Relaxed structures from a DFT study of these cases:
- an O vacancy with added H near the interface of orthorhombic Hf0.5Zr0.5O2(100) on amorphous SiO2
- an O vacancy near the interface of orthorhombic Hf0.5Zr0.5O2(100) on amorphous SiO2

They can include metastable forms and reference structures, such as a clean host or a free molecule. Learned potentials proposed many of the starting structures, and made any amorphous part.

A periodic cell (HHf25O174Si37Zr25, charge -1), relaxed in HSE06:
262
Lattice="11.3069 0 0 0.0483 11.343 0 0 0 25.8547" pbc="T T T"
O 9.708 7.982 0.033
O 2.902 5.998 0.148
O 11.222 10.245 0.067
O 6.765 1.065 0.183
O 4.965 7.652 0.243
O 9.335 1.886 0.281
O 0.373 6.79 0.327
O 7.283 8.852 0.261
O 4.933 4.15 0.394
O 2.47 10.929 0.376
Zr 2.419 1.835 0.967
Zr 9.133 4.13 0.974
Hf 1.126 4.986 0.989
Hf 3.576 9.318 1.097
Zr 11.308 8.589 1.228
Zr 4.66 5.844 1.308
Zr 6.85 10.693 1.304
Hf 5.927 2.792 1.363
Hf 8.235 7.404 1.419
Hf 10.474 0.605 1.454
O 4.254 1.63 1.777
O 8.809 10.753 1.756
O 10.928 3.724 1.852
O 6.595 6.231 1.888
O 1.873 8.473 1.914
O 7.693 3.336 2.431
O 2.026 3.405 2.439
O 5.322 10.089 2.407
O 0.948 1.091 2.457
O 3.176 5.586 2.622
O 8.885 5.621 2.597
O 9.909 7.938 2.579
O 4.167 7.914 2.676
O 11.044 10.231 2.713
O 6.479 1.027 2.753
O 0.707 6.176 2.946
O 5.302 4.085 2.977
O 7.494 8.721 2.961
O 3.027 10.746 2.998
O 9.803 1.644 3.098
Zr 4.592 0.521 3.629
Zr 0.271 2.863 3.636
Zr 2.441 7.334 3.634
Zr 7.06 5.14 3.676
Zr 9.278 9.702 3.745
Hf 7.961 1.833 4.029
Hf 3.455 4.085 4.012
Hf 10.305 6.311 4.038
Hf 5.66 8.604 3.988
Hf 1.28 10.897 3.998
O 3.54 2.029 4.443
O 10.348 4.254 4.509
O 5.831 6.559 4.491
O 8.139 11.126 4.536
O 1.306 8.8 4.572
O 0.529 1.292 5.003
O 7.322 3.58 5.049
O 5.104 10.37 5.019
O 2.817 5.798 5.082
O 9.576 8.121 5.075
O 1.702 3.579 5.228
O 8.483 5.844 5.232
O 6.224 1.318 5.338
O 3.938 8.132 5.283
O 10.758 10.377 5.29
O 2.581 11.173 5.642
O 9.191 2.046 5.747
O 4.729 4.282 5.699
O 0.155 6.536 5.722
O 6.984 8.835 5.668
Zr 2.326 1.838 6.294
Zr 9.145 4.097 6.313
Zr 4.539 6.375 6.308
Zr 0.092 8.645 6.296
Zr 6.868 10.914 6.291
Hf 10.356 0.637 6.62
Hf 8.121 7.438 6.615
Hf 3.674 9.766 6.639
Hf 5.885 2.91 6.665
Hf 1.428 5.201 6.679
H 2.147 7.051 6.839
O 6.407 6.257 7.119
O 4.172 1.796 7.171
O 10.965 4.003 7.162
O 8.658 10.849 7.185
O 1.821 9.115 7.347
O 0.833 1.115 7.524
O 7.667 3.457 7.715
O 9.92 7.95 7.662
O 5.434 10.251 7.652
O 3.303 5.489 7.798
O 1.999 3.373 7.938
O 8.761 5.713 7.855
O 4.219 8.013 7.852
O 10.934 10.256 7.857
O 6.569 1.179 7.972
O 7.521 8.569 8.333
O 9.791 1.772 8.409
O 0.738 6.173 8.41
O 3.152 10.989 8.383
O 5.316 3.899 8.472
Zr 2.428 7.365 8.735
Zr 0.209 2.874 8.93
Zr 6.929 5.233 8.921
Zr 9.21 9.745 8.912
Zr 4.794 0.711 8.964
Hf 1.276 10.684 9.058
Hf 10.186 6.42 9.21
Hf 7.963 1.962 9.349
Hf 5.69 8.727 9.305
Hf 3.449 4.057 9.372
O 5.701 6.637 9.684
O 1.203 8.674 9.696
O 10.306 4.345 9.821
O 0.735 1.172 9.999
O 8.35 11.307 9.998
O 3.608 2 10.051
O 5.229 10.525 10.221
O 2.731 5.876 10.269
O 9.597 8.169 10.255
O 7.331 3.727 10.421
O 8.415 5.987 10.412
O 10.757 10.364 10.374
O 6.249 1.488 10.634
O 1.614 3.548 10.61
O 3.972 8.275 10.617
O 7.037 8.983 10.943
O 9.189 2.222 11.139
O 4.691 4.358 11.055
O 11.275 6.541 11.056
O 2.279 10.792 11.089
Zr 2.18 1.498 11.448
Zr 9.068 4.288 11.491
Zr 4.446 6.46 11.453
Zr 0.137 8.66 11.468
Hf 9.972 0.397 11.644
Zr 6.743 10.988 11.684
Hf 1.244 5.272 11.84
Hf 8.231 7.575 11.846
Hf 5.911 3.072 12.089
O 6.384 6.417 12.159
O 1.821 8.245 12.332
Hf 3.345 9.517 12.34
O 0.281 1.483 12.534
O 10.876 3.991 12.513
O 8.456 11.135 12.608
O 3.01 5.822 12.837
O 9.884 8.202 12.905
O 3.426 0.927 12.965
O 8.782 5.815 12.996
O 10.961 10.351 12.96
O 6.05 1.281 13.115
O 5.18 10.392 13.087
O 7.448 3.82 13.236
O 4.611 7.743 13.237
O 1.898 3.269 13.259
Si 0.295 2.85 13.371
O 7.293 8.3 13.55
O 4.521 3.397 13.559
Si 6.109 7.255 13.584
Si 4.771 0.506 13.768
O 0.803 5.845 13.771
Si 10.328 9.303 14.03
Si 7.813 5.165 14.14
O 2.715 9.855 14.23
Si 2.274 6.124 14.321
Si 3.157 3.508 14.367
O 6.494 6.031 14.619
O 11.046 2.628 14.825
O 0.29 8.748 14.848
O 9.196 9.619 15.146
O 2.896 4.883 15.165
O 2.499 7.427 15.228
Si 1.864 8.923 15.209
O 4.757 0.674 15.399
O 2.862 2.358 15.477
O 8.688 4.992 15.49
O 0.353 0.281 15.998
Si 11.063 1.761 16.179
Si 4.101 1.828 16.357
O 5.065 3.139 16.539
O 9.497 7.361 16.468
O 9.509 1.588 16.587
Si 9.203 8.952 16.633
Si 9.395 5.774 16.727
O 1.766 9.534 16.734
O 10.793 5.025 17.059
Si 0.533 10.486 17.166
O 0.537 2.648 17.283
O 7.495 3.053 17.346
O 7.777 9.157 17.433
O 10.433 9.684 17.413
Si 6.034 3.567 17.756
O 3.675 1.395 17.871
Si 8.71 2.157 17.861
Si 11.082 3.814 18.107
O 8.619 5.563 18.116
O 6.087 5.143 18.152
O 0.774 -0.001 18.517
O 8.126 0.916 18.695
O 9.744 3.088 18.7
Si 7.071 8.913 18.897
Si 7.323 5.803 19.007
O 5.551 2.741 19.055
O 5.46 9.059 19.193
Si 4.242 1.843 19.34
O 0.655 4.324 19.336
O 7.298 7.375 19.287
O 1.275 6.885 19.692
O 7.783 9.947 19.916
Si 8.454 0.042 20.007
O 0.588 9.364 20.047
Si 0.315 10.934 19.995
O 4.692 0.531 20.141
O 10.067 11.193 20.167
O 3.289 2.657 20.385
O 7.45 5.064 20.43
Si 1.157 5.422 20.376
O 3.095 8.688 20.429
Si 1.553 8.217 20.572
Si 4.697 8.788 20.621
O 2.628 5.083 20.91
O 0.994 0.415 21.158
O 5.07 4.35 21.235
O 7.973 0.876 21.276
Si 3.557 3.893 21.435
O 5.228 7.453 21.368
Si 4.679 0.167 21.723
Si 6.575 4.613 21.709
O 0.193 5.516 21.677
O 5.053 9.941 21.704
O 1.043 7.945 22.087
O 7.221 3.252 22.263
O 3.258 0.428 22.381
Si 7.236 1.658 22.445
O 5.743 1.055 22.549
Si 1.686 0.642 22.585
O 6.507 5.767 22.844
Si 0.459 6.624 22.842
Si 5.487 7.028 22.913
O 3.336 3.658 23.024
O 1.374 2.117 23.169
O 4.106 6.696 23.658
O 10.415 6.764 23.705
O 1.236 10.906 23.693
O 8.086 1.4 23.797
O 6.194 8.221 23.769
O 1.64 6.241 23.852
Si 2.486 2.844 24.148
Si 2.848 6.958 24.68
O 3.298 1.735 24.97
O 2.688 8.48 25.186
Si 7.952 1.905 25.304
Si 10.215 6.444 25.301
Si 5.897 8.682 25.275
Si 1.155 11.087 25.283
O 1.867 3.579 25.506
O 10.705 4.81 25.556
O 7.468 3.406 25.654
O 5.23 10.107 25.654
O 0.599 1.209 25.792
O 8.663 5.9 25.845

A periodic cell (HHf25O174Si37Zr25, net moment 1 μB), relaxed in HSE06:
262
Lattice="11.3069 0 0 0.0483 11.343 0 0 0 25.8547" pbc="T T T"
O 9.707 7.979 0.024
O 11.221 10.246 0.057
O 6.763 1.061 0.18
O 2.9 5.997 0.153
O 4.973 7.647 0.243
O 9.331 1.884 0.282
O 0.368 6.782 0.315
O 7.286 8.844 0.26
O 4.917 4.132 0.406
O 2.471 10.92 0.376
Zr 2.429 1.827 0.954
Zr 9.137 4.121 0.954
Hf 1.115 4.976 0.958
Hf 3.577 9.294 1.067
Zr 11.311 8.586 1.209
Zr 4.665 5.837 1.298
Zr 6.853 10.688 1.288
Hf 10.477 0.597 1.44
Hf 5.929 2.781 1.366
Hf 8.243 7.393 1.406
O 4.258 1.613 1.786
O 10.932 3.708 1.844
O 8.807 10.745 1.755
O 6.607 6.201 1.874
O 1.878 8.458 1.89
O 7.706 3.325 2.433
O 2.033 3.4 2.443
O 5.339 10.088 2.415
O 0.948 1.087 2.459
O 3.211 5.584 2.647
O 8.91 5.608 2.583
O 9.92 7.93 2.567
O 6.489 1.022 2.749
O 4.17 7.917 2.672
O 11.045 10.228 2.695
O 0.721 6.158 2.928
O 5.309 4.05 2.996
O 7.505 8.69 2.964
O 3.034 10.742 3.028
O 9.811 1.629 3.1
Zr 4.609 0.507 3.619
Zr 0.276 2.844 3.613
Zr 7.088 5.11 3.649
Zr 2.433 7.327 3.617
Zr 9.286 9.693 3.733
Hf 7.968 1.811 4.022
Hf 3.444 4.075 4.005
Hf 10.322 6.31 4.02
Hf 5.67 8.598 3.969
Hf 1.275 10.879 3.986
O 3.534 1.993 4.462
O 10.369 4.25 4.512
O 5.863 6.537 4.476
O 1.278 8.797 4.507
O 8.122 11.102 4.533
O 0.54 1.283 5.026
O 5.092 10.349 5.038
O 7.325 3.559 5.054
O 2.788 5.818 5.112
O 9.597 8.096 5.062
O 1.708 3.556 5.224
O 8.492 5.83 5.208
O 6.221 1.293 5.343
O 3.983 8.083 5.277
O 10.742 10.378 5.275
O 9.211 2.029 5.734
O 4.712 4.265 5.696
O 0.223 6.537 5.702
O 6.99 8.822 5.672
O 2.511 11.094 5.708
Zr 4.617 6.334 6.244
Zr 2.323 1.806 6.28
Zr 9.162 4.081 6.273
Zr 0.094 8.631 6.273
Zr 6.882 10.894 6.293
Hf 10.391 0.643 6.617
Hf 8.126 7.42 6.609
Hf 3.672 9.691 6.62
Hf 5.861 2.877 6.661
Hf 1.407 5.144 6.658
O 10.996 3.983 7.145
O 1.956 8.585 7.127
O 4.145 1.744 7.181
O 6.447 6.222 7.152
O 8.7 10.866 7.177
O 0.86 1.137 7.59
O 9.897 7.978 7.639
O 7.652 3.413 7.695
O 3.199 5.683 7.693
O 5.428 10.255 7.675
O 8.873 5.668 7.792
O 11.057 10.228 7.823
O 2.014 3.417 7.942
O 4.32 7.978 7.901
O 6.532 1.173 7.981
O 0.788 6.327 8.301
O 7.524 8.605 8.321
O 9.8 1.793 8.4
O 5.256 3.93 8.428
O 3.096 10.831 8.375
H 5.117 6.516 8.846
Zr 0.198 2.916 8.949
Zr 7.121 5.07 8.9
Zr 2.497 7.465 8.879
Zr 9.243 9.756 8.88
Zr 4.761 0.686 8.968
Hf 1.242 10.856 9.144
Hf 10.251 6.452 9.183
Hf 5.716 8.828 9.307
Hf 7.954 1.939 9.37
Hf 3.446 4.041 9.375
O 5.67 6.563 9.636
O 1.234 8.805 9.651
O 10.49 4.452 9.842
O 3.555 1.98 10.01
O 8.334 11.295 9.975
O 0.659 1.248 10.097
O 2.721 5.859 10.244
O 9.623 8.197 10.231
O 8.402 6.034 10.345
O 5.148 10.517 10.273
O 10.741 10.411 10.351
O 7.145 3.704 10.508
O 3.937 8.216 10.548
O 6.21 1.441 10.646
O 1.653 3.545 10.649
O 7.032 9.007 10.914
O 0.046 6.639 11
O 9.188 2.234 11.081
O 4.603 4.347 11.098
O 2.261 10.872 11.122
Zr 8.994 4.276 11.414
Zr 0.149 8.716 11.45
Zr 2.171 1.581 11.529
Zr 4.361 6.418 11.519
Hf 9.986 0.436 11.646
Zr 6.743 10.998 11.713
Hf 1.16 5.263 11.838
Hf 8.25 7.591 11.81
Hf 5.878 3.072 12.138
O 6.331 6.49 12.071
O 1.842 8.286 12.287
Hf 3.353 9.557 12.329
O 10.836 4.003 12.497
O 0.253 1.504 12.591
O 8.458 11.19 12.602
O 2.928 5.83 12.849
O 8.725 5.86 12.934
O 9.894 8.221 12.873
O 10.954 10.365 12.935
O 3.459 0.989 12.975
O 5.175 10.416 13.109
O 6.07 1.294 13.159
O 7.415 3.845 13.244
O 4.579 7.773 13.213
O 1.854 3.277 13.292
Si 0.237 2.887 13.406
Si 6.098 7.31 13.525
O 7.277 8.358 13.48
O 4.482 3.445 13.603
Si 4.782 0.529 13.802
O 0.727 5.873 13.762
Si 10.318 9.318 14.013
Si 7.799 5.203 14.109
O 2.707 9.886 14.196
Si 2.192 6.137 14.336
Si 3.114 3.526 14.406
O 6.475 6.084 14.55
O 0.288 8.773 14.817
O 10.98 2.679 14.854
O 9.185 9.629 15.124
O 2.807 4.902 15.187
O 2.474 7.455 15.199
Si 1.856 8.957 15.187
O 4.74 0.688 15.426
O 2.833 2.364 15.502
O 8.677 5.047 15.453
O 0.34 0.313 15.984
Si 11.029 1.782 16.194
Si 4.079 1.844 16.382
O 5.031 3.163 16.547
O 9.507 7.388 16.453
O 9.484 1.581 16.613
Si 9.199 8.974 16.622
Si 9.385 5.801 16.708
O 1.767 9.571 16.703
O 10.776 5.04 17.042
Si 0.532 10.516 17.15
O 0.512 2.662 17.293
O 7.471 3.077 17.33
O 7.775 9.171 17.422
O 10.434 9.711 17.389
Si 6.013 3.59 17.755
O 3.661 1.403 17.889
Si 8.68 2.182 17.871
Si 11.059 3.839 18.105
O 6.065 5.166 18.146
O 8.595 5.587 18.084
O 0.791 0.006 18.507
O 8.082 0.956 18.716
O 9.715 3.123 18.697
Si 7.07 8.927 18.89
Si 7.31 5.821 18.993
O 5.54 2.761 19.056
O 5.46 9.075 19.19
O 0.643 4.35 19.323
O 7.295 7.391 19.284
Si 4.241 1.853 19.352
O 1.287 6.903 19.689
O 7.793 9.957 19.902
Si 8.449 0.058 20
Si 0.315 10.947 19.981
O 4.707 0.543 20.147
O 0.574 9.374 20.05
O 10.068 11.23 20.122
O 3.285 2.657 20.399
O 7.446 5.069 20.409
Si 1.159 5.438 20.366
O 3.092 8.72 20.428
Si 1.555 8.236 20.57
Si 4.696 8.802 20.617
O 2.626 5.088 20.907
O 0.991 0.421 21.152
O 5.07 4.357 21.237
O 7.982 0.86 21.295
Si 3.556 3.902 21.435
O 5.212 7.458 21.362
Si 4.688 0.172 21.726
Si 6.581 4.616 21.692
O 0.193 5.53 21.666
O 5.067 9.947 21.706
O 1.057 7.954 22.089
O 7.229 3.255 22.246
O 3.262 0.423 22.38
Si 7.238 1.663 22.44
Si 1.69 0.639 22.574
O 5.744 1.066 22.557
O 6.518 5.771 22.828
Si 0.464 6.631 22.831
Si 5.489 7.023 22.899
O 3.338 3.667 23.028
O 1.38 2.111 23.17
O 4.118 6.678 23.662
O 10.418 6.767 23.695
O 1.241 10.902 23.686
O 8.089 1.411 23.797
O 1.639 6.234 23.849
O 6.195 8.215 23.762
Si 2.493 2.839 24.139
Si 2.853 6.944 24.669
O 3.307 1.734 24.971
O 2.699 8.469 25.174
Si 7.948 1.904 25.299
Si 10.213 6.442 25.284
Si 5.904 8.674 25.265
Si 1.159 11.084 25.273
O 1.871 3.571 25.501
O 10.704 4.8 25.542
O 7.461 3.403 25.662
O 5.235 10.098 25.652
O 0.605 1.205 25.794
O 8.665 5.894 25.831
